Relaxed structures: P-6m2 WC(10-10) on F-43m NiMnSb(100)

2 cells of WC(10-10) on 1 of NiMnSb(100), with [1-21-3] along [01-1]; the film is strained by +3.5% and +1.0% in the plane and −1.4% along its normal. The learned potential PET-MAD placed the film on the substrate, for up to three pairs of terminations. DFT then relaxed up to 6 Å on each side of the interface, with the rest of the substrate held and the rest of the film rigid, and the same atoms of each slab alone.

The interface (10 C, 4 Mn, 4 Ni, 4 Sb and 10 W atoms), relaxed in r2SCAN+rVV10:
32
Lattice="4.1483 0 0 0 4.1483 0 0 0 35.84" pbc="T T F"
Mn 0 0 6.782
Sb 2.074 2.074 6.782
Ni 0 2.074 8.249
Sb 0 0 9.715
Mn 2.074 2.074 9.715
Ni 2.074 0 11.182
Mn 0.001 4.144 12.637
Sb 2.077 2.072 12.652
Ni 0.004 2.069 14.113
Sb 0.005 4.142 15.528
Mn 2.079 2.067 15.66
Ni 2.08 4.14 16.97
C 3.06 0.976 18.41
C 1.101 3.156 18.409
W 1.039 1.036 19.122
W 3.122 3.095 19.122
C 2.081 2.066 20.8
C 0.007 4.14 20.794
W 0.006 2.066 21.632
W 2.081 4.14 21.624
C 3.119 1.028 23.298
C 1.044 3.102 23.298
W 1.042 1.03 24.121
W 3.116 3.104 24.121
C 2.076 2.065 25.775
C 0.002 4.139 25.775
W 0.004 2.068 26.617
W 2.078 4.142 26.617
C 3.114 1.031 28.319
C 1.04 3.105 28.319
W 1.041 1.032 29.001
W 3.115 3.106 29.001

The slab of F-43m NiMnSb(100) alone (4 Mn, 4 Ni and 4 Sb atoms), relaxed in r2SCAN+rVV10:
12
Lattice="4.1483 0 0 0 4.1483 0 0 0 24" pbc="T T F"
Mn 0 0 6.867
Sb 2.074 2.074 6.867
Ni 0 2.074 8.333
Sb 0 0 9.8
Mn 2.074 2.074 9.8
Ni 2.074 0 11.267
Sb 2.073 2.075 12.712
Mn 4.147 0.001 12.767
Ni 4.146 2.075 14.207
Mn 2.072 2.076 15.637
Sb 4.146 0.002 15.714
Ni 2.071 0.002 17.006

The strained slab of P-6m2 WC(10-10) alone (10 C and 10 W atoms), relaxed in r2SCAN+rVV10:
20
Lattice="4.1483 0 0 0 4.1483 0 0 0 24" pbc="T T F"
C 3.104 1.046 6.777
C 1.03 3.121 6.777
W 1.029 1.046 7.342
W 3.103 3.12 7.342
C 4.14 0.008 9.05
C 2.066 2.082 9.05
W 2.067 0.009 9.859
W 4.141 2.083 9.859
C 3.104 1.045 11.527
C 1.03 3.119 11.527
W 1.028 1.047 12.35
W 3.102 3.122 12.35
C 4.136 0.008 14.004
C 2.062 2.082 14.004
W 2.064 0.011 14.846
W 4.138 2.086 14.846
C 3.099 1.048 16.548
C 1.025 3.123 16.548
W 1.026 1.049 17.23
W 3.1 3.123 17.23

The interface (10 C, 4 Mn, 4 Ni, 4 Sb and 10 W atoms), relaxed in r2SCAN+rVV10:
32
Lattice="4.1483 0 0 0 4.1483 0 0 0 35.84" pbc="T T F"
Ni 0 2.074 6.583
Sb 0 0 8.05
Mn 2.074 2.074 8.05
Ni 2.074 0 9.516
Mn 0 0 10.983
Sb 2.074 2.074 10.983
Ni 0 2.074 12.448
Mn 2.075 2.073 13.848
Sb 0.001 4.147 13.941
Ni 2.075 4.146 15.372
Sb 2.075 2.072 16.79
Mn 0.001 4.145 17.024
C 0.985 0.982 18.673
C 3.165 3.157 18.673
W 3.112 1.03 19.43
W 1.038 3.109 19.43
C 0.001 2.07 21.096
C 2.075 4.144 21.093
W 2.075 2.07 21.923
W 0.001 4.144 21.919
C 1.039 1.031 23.587
C 3.113 3.105 23.587
W 3.111 1.034 24.41
W 1.037 3.108 24.41
C 4.145 2.069 26.064
C 2.071 4.143 26.064
W 2.073 2.072 26.906
W 4.147 4.146 26.906
C 1.034 1.035 28.608
C 3.108 3.109 28.608
W 3.11 1.036 29.29
W 1.035 3.11 29.29

The slab of F-43m NiMnSb(100) alone (4 Mn, 4 Ni and 4 Sb atoms), relaxed in r2SCAN+rVV10:
12
Lattice="4.1483 0 0 0 4.1483 0 0 0 24" pbc="T T F"
Ni 0 2.074 6.867
Sb 0 0 8.333
Mn 2.074 2.074 8.333
Ni 2.074 0 9.8
Mn 0 0 11.267
Sb 2.074 2.074 11.267
Ni 0 2.074 12.729
Sb 0.001 0 14.17
Mn 2.075 2.074 14.252
Ni 2.075 0 15.653
Mn 0.001 0 17.07
Sb 2.075 2.074 17.193
